Relaxed point defects in MgTiO3 (R-3)

Each is one defect in a periodic cell, named by the atoms that it adds and removes. Nearby atoms may have rearranged, and its site needn't be the most stable one. Unless it was free, the lattice is the bulk crystal's, which may come from another functional.

Ge in place of one O atom (GeMg16O47Ti16, charge -2), loosely relaxed in r2SCAN:
80
Lattice="-5.0537 -8.7533 0 -10.1075 0 0 -5.0537 -2.9178 -9.2528" pbc="T T T"
Ti -10.061 -8.782 -8.96
Ti -15.157 -8.681 -9.005
Ti -7.54 -4.398 -8.965
Ti -12.523 -4.381 -8.747
O -11.604 -5.996 -8.297
O -14.085 -10.007 -8.177
O -16.804 -8.877 -8.192
O -9.254 -7.27 -8.205
O -9.226 -4.56 -8.232
O -11.843 -2.659 -8.2
O -9.112 -10.16 -8.132
O -11.739 -8.903 -8.134
O -14.457 -7.186 -8.134
O -6.558 -5.743 -8.122
O -14.287 -4.534 -8.089
O -6.88 -2.821 -8.143
Mg -9.899 -2.766 -7.419
Mg -12.661 -7.306 -7.174
Mg -7.449 -7.333 -7.223
Mg -5.078 -2.918 -7.187
Mg -12.58 -10.16 -6.655
Mg -9.882 -6.225 -6.699
Mg -17.722 -10.246 -6.646
Mg -15.201 -5.838 -6.597
Ge -11.247 -4.332 -6.226
O -15.903 -10.203 -5.824
O -8.457 -8.573 -5.775
O -8.189 -5.931 -5.767
O -8.519 -2.948 -5.805
O -10.854 -10.259 -5.707
O -13.474 -8.625 -5.722
O -16.143 -7.388 -5.7
O -11.125 -7.435 -5.721
O -5.917 -4.206 -5.701
O -13.784 -2.913 -5.664
O -13.482 -6.035 -5.624
Ti -15.132 -8.848 -4.881
Ti -10.101 -8.76 -4.886
Ti -7.646 -4.312 -4.932
Ti -12.895 -4.411 -4.746
Ti -10.268 -2.99 -4.451
Ti -12.679 -7.314 -4.276
Ti -7.528 -7.273 -4.329
Ti -5.11 -2.885 -4.293
O -9.152 -4.321 -3.587
O -11.665 -8.682 -3.462
O -6.628 -8.683 -3.491
O -9.266 -7.437 -3.54
O -6.883 -5.758 -3.484
O -11.883 -3.112 -3.469
O -6.833 -3.051 -3.505
O -9.455 -1.356 -3.524
O -4.381 -1.345 -3.468
O -14.331 -7.466 -3.433
O -12.027 -5.789 -3.416
O -4.227 -4.226 -3.341
Mg -10.117 -5.822 -2.662
Mg -5.073 -5.859 -2.569
Mg -7.637 -1.452 -2.562
Mg -2.538 -1.467 -2.598
Mg -15.155 -8.764 -2.024
Mg -10.105 -8.738 -2.027
Mg -7.564 -4.36 -2.041
Mg -12.626 -4.37 -1.947
O -8.538 -5.895 -1.152
O -13.336 -8.857 -1.075
O -8.276 -8.801 -1.111
O -10.911 -7.105 -1.149
O -5.869 -7.149 -1.101
O -13.609 -5.921 -1.101
O -5.73 -4.498 -1.129
O -10.763 -4.421 -1.115
O -8.391 -2.754 -1.089
O -3.322 -2.739 -1.127
O -11.063 -1.527 -1.104
O -6.016 -1.509 -1.062
Ti -12.6 -7.328 -0.351
Ti -7.565 -7.267 -0.322
Ti -10.032 -2.865 -0.289
Ti -5.05 -2.924 -0.34

Ge in place of one O atom (GeMg16O47Ti16), loosely relaxed in r2SCAN:
80
Lattice="-5.0537 -8.7533 0 -10.1075 0 0 -5.0537 -2.9178 -9.2528" pbc="T T T"
Ti -10.089 -8.804 -8.988
Ti -15.14 -8.739 -8.966
Ti -7.552 -4.382 -8.955
Ti -12.593 -4.39 -8.914
O -9.235 -7.301 -8.28
O -14.129 -10.092 -8.158
O -11.761 -8.889 -8.162
O -14.463 -7.206 -8.156
O -11.595 -5.809 -8.167
O -6.559 -5.746 -8.155
O -9.235 -4.577 -8.191
O -6.853 -2.814 -8.188
O -9.102 -10.16 -8.146
O -16.804 -8.974 -8.13
O -14.287 -4.551 -8.141
O -11.87 -2.897 -8.069
Mg -7.441 -7.344 -7.26
Mg -12.656 -7.272 -7.225
Mg -9.967 -2.88 -7.245
Mg -5.05 -2.925 -7.229
Mg -9.914 -6.246 -6.862
Mg -12.571 -10.134 -6.678
Mg -15.162 -5.809 -6.656
Mg -17.69 -10.234 -6.628
O -13.473 -8.566 -5.773
O -8.434 -8.583 -5.765
O -11.112 -7.487 -5.773
O -16.107 -7.358 -5.764
O -8.148 -5.985 -5.816
O -8.427 -2.91 -5.843
O -10.813 -10.308 -5.727
O -15.905 -10.241 -5.67
O -13.368 -5.93 -5.743
O -5.9 -4.204 -5.734
O -13.677 -2.954 -5.733
Ge -10.591 -4.641 -5.357
Ti -7.652 -4.316 -5.023
Ti -10.083 -8.77 -4.908
Ti -15.11 -8.656 -4.918
Ti -12.918 -4.372 -4.793
Ti -12.618 -7.307 -4.314
Ti -7.587 -7.257 -4.34
Ti -5.169 -2.887 -4.327
Ti -10.4 -2.612 -4.162
O -9.427 -4.352 -3.777
O -11.656 -8.662 -3.485
O -6.617 -8.647 -3.516
O -14.35 -7.421 -3.526
O -9.283 -7.449 -3.532
O -6.965 -5.723 -3.495
O -6.852 -3.102 -3.523
O -4.431 -1.372 -3.486
O -9.322 -1.236 -3.477
O -12.04 -5.806 -3.405
O -4.195 -4.27 -3.415
O -12.011 -2.997 -3.395
Mg -10.156 -5.862 -2.584
Mg -5.11 -5.85 -2.615
Mg -7.578 -1.448 -2.585
Mg -2.618 -1.365 -2.569
Mg -15.134 -8.737 -2.019
Mg -10.139 -8.735 -2.02
Mg -12.673 -4.364 -1.963
Mg -7.539 -4.384 -2.003
O -13.303 -8.856 -1.062
O -8.306 -8.807 -1.117
O -10.932 -7.136 -1.096
O -5.893 -7.128 -1.129
O -13.607 -5.982 -1.129
O -8.571 -5.902 -1.141
O -10.81 -4.453 -1.117
O -5.733 -4.471 -1.122
O -8.42 -2.78 -1.139
O -3.357 -2.715 -1.12
O -11.071 -1.529 -1.125
O -6.04 -1.547 -1.127
Ti -5.034 -2.904 -0.356
Ti -12.618 -7.304 -0.288
Ti -7.585 -7.29 -0.322
Ti -10.09 -2.903 -0.322

Ge in place of one O atom (GeMg16O47Ti16, charge +2), loosely relaxed in r2SCAN:
80
Lattice="-5.0537 -8.7533 0 -10.1075 0 0 -5.0537 -2.9178 -9.2528" pbc="T T T"
Ti -10.12 -8.781 -8.953
Ti -15.153 -8.722 -8.887
Ti -12.704 -4.428 -8.915
Ti -7.509 -4.427 -8.937
Mg -10.1 -2.945 -8.91
O -9.373 -7.247 -8.187
O -9.206 -4.645 -8.203
O -14.175 -10.13 -8.133
O -9.136 -10.142 -8.14
O -16.848 -8.941 -8.127
O -11.793 -8.935 -8.14
O -14.449 -7.206 -8.095
O -6.565 -5.793 -8.113
O -11.633 -5.744 -8.113
O -14.354 -4.555 -8.099
O -12.006 -2.851 -8.141
O -6.912 -2.857 -8.106
Mg -12.628 -7.31 -7.216
Mg -7.549 -7.32 -7.229
Mg -5.081 -2.916 -7.221
Mg -10.051 -5.988 -6.765
Mg -17.714 -10.187 -6.657
Mg -12.736 -10.285 -6.621
Mg -15.147 -5.841 -6.58
Ge -10.417 -3.283 -6.329
O -8.435 -8.57 -5.759
O -11.099 -7.37 -5.775
O -10.843 -10.317 -5.742
O -13.498 -8.602 -5.735
O -16.159 -7.392 -5.695
O -13.283 -5.884 -5.709
O -8.311 -5.89 -5.75
O -5.937 -4.214 -5.694
O -13.599 -3.006 -5.736
O -15.923 -10.324 -5.633
O -8.674 -2.99 -5.513
Ti -10.134 -8.748 -4.994
Ti -15.135 -8.759 -4.877
Ti -7.586 -4.464 -4.845
Ti -12.747 -4.331 -4.773
Ti -7.577 -7.355 -4.315
Ti -12.643 -7.267 -4.323
Ti -5.135 -2.887 -4.321
Ti -10.063 -2.904 -3.905
O -11.649 -8.669 -3.551
O -4.358 -1.374 -3.555
O -6.626 -8.676 -3.451
O -9.283 -7.465 -3.55
O -14.319 -7.417 -3.526
O -11.906 -5.756 -3.491
O -6.902 -5.769 -3.51
O -4.096 -4.28 -3.501
O -9.109 -4.376 -3.363
O -11.838 -3.117 -3.398
O -6.748 -3.063 -3.447
O -9.372 -1.257 -3.401
Mg -5.074 -5.839 -2.604
Mg -2.574 -1.47 -2.576
Mg -10.103 -5.906 -2.542
Mg -7.548 -1.405 -2.549
Mg -10.101 -8.757 -2.232
Mg -15.16 -8.741 -1.975
Mg -7.591 -4.395 -1.956
Mg -12.616 -4.407 -1.949
O -13.339 -8.847 -1.09
O -5.907 -7.138 -1.108
O -13.629 -5.946 -1.128
O -8.57 -5.934 -1.075
O -10.793 -4.498 -1.059
O -5.757 -4.478 -1.12
O -3.355 -2.778 -1.141
O -8.416 -2.748 -1.074
O -11.096 -1.561 -1.092
O -8.421 -8.838 -1.012
O -10.89 -7.283 -1.007
O -5.95 -1.428 -1.024
Ti -12.678 -7.303 -0.299
Ti -7.566 -7.274 -0.277
Ti -5.015 -2.96 -0.346
Ti -10.11 -2.939 -0.259

Ge in place of one O atom (GeMg16O47Ti16, charge +4), loosely relaxed in r2SCAN:
80
Lattice="-5.0537 -8.7533 0 -10.1075 0 0 -5.0537 -2.9178 -9.2528" pbc="T T T"
Mg -10.071 -2.867 -9.081
Ti -10.125 -8.789 -8.933
Ti -15.133 -8.703 -8.905
Ti -12.686 -4.451 -8.884
Ti -7.531 -4.383 -8.884
O -14.17 -10.127 -8.155
O -9.362 -7.213 -8.202
O -9.074 -10.139 -8.142
O -16.833 -8.959 -8.137
O -11.782 -8.932 -8.136
O -14.473 -7.189 -8.091
O -11.625 -5.782 -8.109
O -6.588 -5.754 -8.094
O -14.319 -4.542 -8.074
O -6.889 -2.84 -8.124
O -9.333 -4.4 -8.004
O -11.702 -2.943 -7.926
Mg -12.659 -7.321 -7.203
Mg -7.539 -7.336 -7.242
Mg -5.062 -2.904 -7.218
Mg -10.047 -6.087 -6.708
Mg -12.752 -10.288 -6.627
Mg -17.666 -10.209 -6.607
Mg -15.168 -5.831 -6.58
Ge -10.482 -3.474 -6.522
O -8.438 -8.583 -5.777
O -11.134 -7.415 -5.762
O -8.292 -5.929 -5.755
O -10.851 -10.332 -5.749
O -13.516 -8.613 -5.726
O -16.153 -7.423 -5.725
O -13.321 -5.904 -5.701
O -5.947 -4.211 -5.697
O -8.72 -3.056 -5.661
O -13.604 -3.024 -5.729
O -15.863 -10.434 -5.623
Ti -10.116 -8.773 -5.004
Ti -15.152 -8.725 -4.886
Ti -7.606 -4.468 -4.881
Ti -12.852 -4.382 -4.746
Ti -7.593 -7.351 -4.312
Ti -12.624 -7.306 -4.316
Ti -5.18 -2.869 -4.335
Ti -10.05 -2.829 -4.024
O -9.297 -7.458 -3.571
O -4.356 -1.383 -3.565
O -11.66 -8.694 -3.541
O -6.614 -8.688 -3.475
O -14.33 -7.48 -3.52
O -11.929 -5.756 -3.506
O -6.919 -5.771 -3.52
O -4.126 -4.298 -3.497
O -11.798 -3.121 -3.465
O -6.777 -3.059 -3.459
O -9.133 -4.318 -3.439
O -9.37 -1.33 -3.335
Mg -10.111 -5.868 -2.58
Mg -5.09 -5.864 -2.618
Mg -2.563 -1.462 -2.572
Mg -7.528 -1.412 -2.505
Mg -10.102 -8.752 -2.277
Mg -7.605 -4.374 -1.989
Mg -15.137 -8.746 -1.929
Mg -12.612 -4.353 -1.93
O -13.61 -5.924 -1.153
O -5.879 -7.117 -1.094
O -8.568 -5.91 -1.09
O -10.789 -4.464 -1.063
O -5.758 -4.468 -1.126
O -3.379 -2.732 -1.051
O -13.291 -8.835 -0.973
O -8.41 -8.817 -1.03
O -10.892 -7.254 -1.034
O -8.39 -2.732 -1.022
O -11.124 -1.533 -1.043
O -5.946 -1.422 -1.01
Ti -7.561 -7.25 -0.3
Ti -12.669 -7.207 -0.302
Ti -5.069 -2.985 -0.325
Ti -10.122 -2.919 -0.246

Ge in place of one O atom (GeMg16O47Ti16, charge -1, atomic moments summing to 0.8 μB), loosely relaxed in r2SCAN:
80
Lattice="-5.0537 -8.7533 0 -10.1075 0 0 -5.0537 -2.9178 -9.2528" pbc="T T T"
Ti -10.06 -8.788 -8.955
Ti -15.16 -8.687 -8.988
Ti -7.526 -4.403 -8.975
Ti -12.534 -4.398 -8.782
O -11.575 -6.016 -8.282
O -14.081 -10.009 -8.17
O -16.807 -8.871 -8.176
O -9.26 -7.276 -8.208
O -9.211 -4.6 -8.213
O -11.818 -2.665 -8.157
O -9.104 -10.165 -8.131
O -11.734 -8.921 -8.132
O -14.447 -7.189 -8.129
O -6.554 -5.749 -8.131
O -14.295 -4.537 -8.107
O -6.889 -2.835 -8.138
Mg -9.831 -2.819 -7.454
Mg -12.644 -7.332 -7.197
Mg -7.472 -7.315 -7.226
Mg -5.073 -2.92 -7.2
Mg -9.903 -6.097 -6.774
Mg -12.592 -10.174 -6.651
Mg -17.731 -10.199 -6.644
Mg -15.186 -5.836 -6.618
Ge -11.483 -4.234 -6.387
O -15.902 -10.249 -5.8
O -8.445 -8.566 -5.763
O -8.218 -5.928 -5.767
O -8.561 -2.98 -5.819
O -10.861 -10.23 -5.708
O -13.473 -8.617 -5.716
O -16.139 -7.389 -5.71
O -11.101 -7.359 -5.722
O -5.924 -4.203 -5.725
O -13.453 -6.01 -5.626
O -13.788 -2.898 -5.648
Ti -15.159 -8.827 -4.9
Ti -10.1 -8.721 -4.907
Ti -7.626 -4.322 -4.946
Ti -12.927 -4.443 -4.654
Ti -10.246 -2.975 -4.428
Ti -12.675 -7.334 -4.288
Ti -7.549 -7.272 -4.327
Ti -5.109 -2.848 -4.312
O -9.194 -4.334 -3.615
O -11.665 -8.676 -3.473
O -6.622 -8.68 -3.504
O -14.329 -7.484 -3.453
O -9.265 -7.44 -3.53
O -6.891 -5.751 -3.501
O -11.869 -3.13 -3.468
O -6.854 -3.053 -3.532
O -9.469 -1.386 -3.537
O -4.383 -1.331 -3.475
O -12.016 -5.773 -3.436
O -4.259 -4.218 -3.347
Mg -5.082 -5.873 -2.567
Mg -10.115 -5.833 -2.638
Mg -7.633 -1.459 -2.569
Mg -2.54 -1.468 -2.606
Mg -15.153 -8.771 -2.019
Mg -10.101 -8.745 -2.023
Mg -7.562 -4.366 -2.047
Mg -12.606 -4.379 -1.892
O -8.536 -5.901 -1.154
O -13.324 -8.863 -1.078
O -8.275 -8.812 -1.105
O -5.868 -7.157 -1.106
O -10.914 -7.113 -1.138
O -13.602 -5.938 -1.106
O -5.731 -4.51 -1.138
O -10.752 -4.433 -1.109
O -8.382 -2.765 -1.091
O -3.322 -2.744 -1.136
O -11.063 -1.54 -1.114
O -6.011 -1.522 -1.064
Ti -5.047 -2.948 -0.36
Ti -12.598 -7.336 -0.333
Ti -7.564 -7.267 -0.326
Ti -10.028 -2.873 -0.291

Ge in place of one O atom (GeMg16O47Ti16, charge +1, atomic moments summing to 0.9 μB), loosely relaxed in r2SCAN:
80
Lattice="-5.0537 -8.7533 0 -10.1075 0 0 -5.0537 -2.9178 -9.2528" pbc="T T T"
Ti -10.124 -8.776 -8.95
Ti -15.162 -8.723 -8.889
Ti -12.704 -4.43 -8.922
Ti -7.504 -4.425 -8.937
Mg -10.102 -2.949 -8.893
O -9.141 -10.141 -8.151
O -9.373 -7.245 -8.178
O -9.2 -4.65 -8.198
O -12.02 -2.849 -8.153
O -14.174 -10.125 -8.137
O -16.852 -8.935 -8.124
O -11.802 -8.926 -8.144
O -14.445 -7.203 -8.106
O -6.563 -5.797 -8.117
O -11.631 -5.74 -8.111
O -14.359 -4.553 -8.114
O -6.913 -2.855 -8.104
Mg -12.627 -7.301 -7.2
Mg -7.551 -7.312 -7.213
Mg -5.081 -2.905 -7.209
Mg -17.728 -10.179 -6.655
Mg -10.04 -5.983 -6.741
Mg -12.747 -10.279 -6.618
Mg -15.142 -5.844 -6.583
Ge -10.44 -3.288 -6.313
O -10.879 -10.286 -5.762
O -8.446 -8.563 -5.764
O -11.099 -7.365 -5.766
O -13.649 -2.942 -5.772
O -13.508 -8.602 -5.738
O -16.157 -7.389 -5.703
O -13.297 -5.896 -5.711
O -8.301 -5.886 -5.73
O -5.92 -4.226 -5.713
O -15.929 -10.313 -5.644
O -8.68 -2.992 -5.527
Ti -10.151 -8.78 -4.995
Ti -15.144 -8.755 -4.875
Ti -7.547 -4.419 -4.825
Ti -12.743 -4.325 -4.772
Ti -5.012 -2.939 -4.353
Ti -12.638 -7.253 -4.319
Ti -7.598 -7.335 -4.32
Ti -10.057 -2.913 -3.916
O -4.347 -1.366 -3.552
O -11.649 -8.672 -3.547
O -6.629 -8.67 -3.458
O -9.279 -7.459 -3.532
O -14.326 -7.426 -3.52
O -11.899 -5.789 -3.459
O -6.894 -5.775 -3.5
O -6.761 -3.089 -3.487
O -9.118 -4.381 -3.355
O -4.084 -4.317 -3.42
O -11.83 -3.109 -3.399
O -9.368 -1.261 -3.406
Mg -5.072 -5.848 -2.597
Mg -2.569 -1.466 -2.585
Mg -7.532 -1.434 -2.584
Mg -10.102 -5.907 -2.54
Mg -10.101 -8.762 -2.233
Mg -15.157 -8.742 -1.99
Mg -12.633 -4.417 -1.971
Mg -7.579 -4.393 -1.976
O -13.334 -8.854 -1.107
O -5.907 -7.144 -1.103
O -13.635 -5.948 -1.112
O -8.569 -5.928 -1.076
O -10.805 -4.5 -1.057
O -5.762 -4.48 -1.104
O -8.413 -2.754 -1.08
O -3.348 -2.775 -1.137
O -11.095 -1.553 -1.092
O -8.423 -8.836 -1.005
O -10.887 -7.285 -0.997
O -5.946 -1.431 -1.019
Ti -12.685 -7.315 -0.3
Ti -7.568 -7.269 -0.276
Ti -5.006 -2.96 -0.342
Ti -10.11 -2.941 -0.267

Ge in place of one O atom (GeMg16O47Ti16, charge +3, atomic moments summing to 0.8 μB), loosely relaxed in r2SCAN:
80
Lattice="-5.0537 -8.7533 0 -10.1075 0 0 -5.0537 -2.9178 -9.2528" pbc="T T T"
Mg -10.078 -2.92 -9.014
Ti -10.127 -8.78 -8.942
Ti -15.142 -8.72 -8.889
Ti -12.688 -4.433 -8.891
Ti -7.518 -4.417 -8.918
O -9.368 -7.235 -8.192
O -9.25 -4.565 -8.156
O -14.184 -10.15 -8.132
O -9.107 -10.144 -8.14
O -16.844 -8.948 -8.128
O -11.79 -8.939 -8.134
O -14.456 -7.205 -8.089
O -11.628 -5.76 -8.111
O -6.571 -5.78 -8.104
O -14.336 -4.552 -8.088
O -6.903 -2.852 -8.117
O -11.863 -2.887 -8.038
Mg -12.637 -7.312 -7.212
Mg -7.547 -7.322 -7.235
Mg -5.077 -2.913 -7.225
Mg -10.046 -6.007 -6.748
Mg -12.745 -10.289 -6.623
Mg -17.72 -10.183 -6.632
Mg -15.159 -5.836 -6.585
Ge -10.493 -3.313 -6.41
O -8.439 -8.566 -5.767
O -11.112 -7.377 -5.773
O -8.303 -5.905 -5.75
O -10.847 -10.32 -5.747
O -13.507 -8.605 -5.728
O -16.154 -7.404 -5.707
O -13.306 -5.892 -5.704
O -5.946 -4.208 -5.698
O -13.605 -3.013 -5.732
O -15.913 -10.368 -5.629
O -8.71 -3.021 -5.577
Ti -10.13 -8.748 -5.004
Ti -15.143 -8.734 -4.877
Ti -7.598 -4.462 -4.862
Ti -12.813 -4.358 -4.754
Ti -12.631 -7.284 -4.32
Ti -7.585 -7.348 -4.311
Ti -5.163 -2.87 -4.329
Ti -10.048 -2.873 -3.946
O -9.29 -7.459 -3.56
O -4.354 -1.375 -3.565
O -11.653 -8.679 -3.548
O -6.618 -8.68 -3.464
O -14.324 -7.444 -3.524
O -11.915 -5.753 -3.501
O -6.91 -5.766 -3.513
O -4.115 -4.288 -3.5
O -6.763 -3.058 -3.452
O -9.119 -4.351 -3.385
O -11.817 -3.122 -3.433
O -9.365 -1.284 -3.376
Mg -5.082 -5.851 -2.605
Mg -2.565 -1.469 -2.579
Mg -10.106 -5.892 -2.549
Mg -7.537 -1.408 -2.521
Mg -10.099 -8.755 -2.261
Mg -15.146 -8.746 -1.95
Mg -7.592 -4.389 -1.961
Mg -12.609 -4.391 -1.938
O -5.893 -7.132 -1.103
O -13.613 -5.947 -1.136
O -8.568 -5.928 -1.07
O -10.789 -4.492 -1.056
O -5.751 -4.478 -1.117
O -3.358 -2.765 -1.115
O -11.101 -1.559 -1.079
O -13.316 -8.845 -1.03
O -8.411 -8.83 -1.031
O -10.889 -7.277 -1.017
O -8.402 -2.743 -1.048
O -5.945 -1.429 -1.028
Ti -12.668 -7.264 -0.289
Ti -7.558 -7.275 -0.287
Ti -5.027 -2.964 -0.339
Ti -10.11 -2.935 -0.256
